Relaxed surfaces of SCu2 (P63/mmc)

Miller indices refer to the conventional cell with roughly a = 3.8 Å, c = 6.8 Å. A slab's termination, or an adsorbate's site, needn't be the most stable one. Unless it was free, the lattice is the bulk crystal's, which may come from another functional.

A (11-23) slab (28 Cu and 14 S atoms), relaxed in r2SCAN+rVV10 with the first 15 atoms held:
42
Lattice="6.5609 0 0 3.2804 9.0204 0 0 0 24.4558" pbc="T T F"
Cu 2.187 0.777 10.748
Cu 5.467 3.807 10.766
S 8.748 6.802 10.757
S 4.374 1.695 11.492
Cu 7.654 4.69 11.483
Cu 4.374 7.72 11.502
Cu 2.187 2.614 12.237
S 5.467 5.609 12.228
Cu 8.748 8.604 12.219
S 1.093 0.502 12.963
Cu 4.374 3.497 12.954
Cu 7.654 6.527 12.973
Cu 5.467 1.421 13.708
S 2.187 4.416 13.699
Cu 5.467 7.411 13.69
S 5.365 0.591 7.509
Cu 4.629 2.685 7.93
S 4.033 4.75 8.183
Cu 7.312 7.842 8.318
Cu 8.533 5.637 8.769
Cu 6.879 1.639 8.886
Cu 6.002 5.764 8.862
Cu 3.051 8.191 9.094
S 5.326 8.052 9.278
S 7.318 3.731 9.395
Cu 4.413 0.901 9.511
Cu 2.939 3.137 9.868
Cu 3.977 5.538 10.379
S 7.623 8.367 14.25
Cu 4.592 5.241 14.706
Cu 1.379 2.61 14.863
S 5.481 3.185 15.071
Cu 1.05 0.231 15.197
Cu 7.139 4.919 15.331
S 4.103 7.099 15.781
Cu 8.349 7.061 15.935
Cu 3.707 2.371 16.004
Cu 6.604 8.884 16.16
Cu 5.887 6.457 16.778
S 1.95 1.467 16.924
Cu 1.759 3.651 17.138
S 7.728 5.688 17.579

A (11-20) slab (24 Cu and 12 S atoms), relaxed in r2SCAN+rVV10 with the first 18 atoms held:
36
Lattice="6.5609 0 0 0 7.006 0 0 0 25.5037" pbc="T T F"
Cu 1.093 0.569 10.858
S 5.467 1.752 10.858
Cu 1.093 2.934 10.858
Cu 5.467 4.072 10.858
S 1.093 5.255 10.858
Cu 5.467 6.437 10.858
Cu 4.374 0.569 12.752
S 2.187 1.752 12.752
Cu 4.374 2.934 12.752
Cu 2.187 4.072 12.752
S 4.374 5.255 12.752
Cu 2.187 6.437 12.752
Cu 1.093 0.569 14.646
S 5.467 1.752 14.646
Cu 1.093 2.934 14.646
Cu 5.467 4.072 14.646
S 1.093 5.255 14.646
Cu 5.467 6.437 14.646
S 5.138 1.468 6.375
Cu 4.82 3.235 7.581
Cu 4.854 6.703 7.56
Cu 0.261 1.51 7.68
S 4.567 5.006 8.843
S 1.955 1.594 8.993
Cu 4.181 1.398 9.109
Cu 2.852 3.629 9.188
Cu 2.78 6.252 9.526
Cu 3.781 2.749 15.978
Cu 3.708 0.126 16.316
Cu 2.38 4.901 16.395
S 4.606 5.097 16.511
S 1.994 1.503 16.66
Cu 6.3 5.013 17.824
Cu 1.707 3.2 17.943
Cu 1.741 6.738 17.923
S 1.423 4.971 19.129

A (11-21) slab (24 Cu and 12 S atoms), relaxed in r2SCAN+rVV10 with the first 14 atoms held:
36
Lattice="6.5609 0 0 3.2804 7.2575 0 0 0 24.8013" pbc="T T F"
S 5.467 0.208 10.418
Cu 1.093 1.35 10.727
Cu 5.467 2.448 11.024
S 7.654 3.59 11.332
Cu 5.467 4.731 11.641
Cu 7.654 5.83 11.938
S 5.467 6.971 12.246
Cu 4.374 0.855 12.555
Cu 2.187 1.954 12.852
S 4.374 3.095 13.161
Cu 2.187 4.237 13.469
Cu 4.374 5.335 13.766
S 8.748 6.477 14.075
Cu 1.093 0.361 14.383
S 7.665 4.98 7.371
Cu 1.541 2.901 7.903
S 2.167 0.859 8.276
Cu 5.923 4.101 8.365
Cu 7.546 6.901 8.59
Cu 6.247 1.53 8.679
Cu 3.883 2.195 8.819
Cu 5.169 6.278 9.485
Cu 8.441 4.728 9.552
S 4.188 4.243 9.672
Cu 3.482 6.017 11.435
S 1.171 2.525 14.94
Cu 5.841 3.714 14.966
Cu 5.352 1.241 15.115
S 5.439 5.869 15.749
Cu 7.726 5.389 15.838
Cu 3.01 0.652 16.073
Cu 2.534 3.267 16.618
S 4.466 2.05 17.005
Cu 3.729 5.506 16.975
Cu 8.264 7.205 17.463
S 8.473 5.06 17.98

A (11-21) slab (24 Cu and 12 S atoms), relaxed in r2SCAN+rVV10 with the first 14 atoms held:
36
Lattice="6.5609 0 0 3.2804 7.2575 0 0 0 24.8013" pbc="T T F"
S 5.467 0.208 10.418
Cu 1.093 1.35 10.727
Cu 5.467 2.448 11.024
S 7.654 3.59 11.332
Cu 5.467 4.731 11.641
Cu 7.654 5.83 11.938
S 5.467 6.971 12.246
Cu 4.374 0.855 12.555
Cu 2.187 1.954 12.852
S 4.374 3.095 13.161
Cu 2.187 4.237 13.469
Cu 4.374 5.335 13.766
S 8.748 6.477 14.075
Cu 1.093 0.361 14.383
S 7.55 4.93 7.365
Cu 1.597 2.807 7.721
Cu 5.872 3.637 8.064
Cu 7.778 6.817 8.525
S 2.13 0.873 8.615
Cu 6.341 1.319 8.551
Cu 4.014 2.077 8.59
Cu 5.429 5.928 8.651
Cu 8.511 4.557 9.472
S 4.264 4.187 9.555
Cu 3.814 6.099 10.726
Cu 5.831 3.691 14.929
S 1.168 2.518 14.951
Cu 5.355 1.196 15.175
Cu 7.73 5.39 15.834
S 5.438 5.848 15.762
Cu 2.982 0.642 16.095
Cu 2.522 3.261 16.619
S 4.443 2.036 17.034
Cu 3.719 5.496 16.983
Cu 8.227 7.188 17.492
S 8.459 5.045 17.985
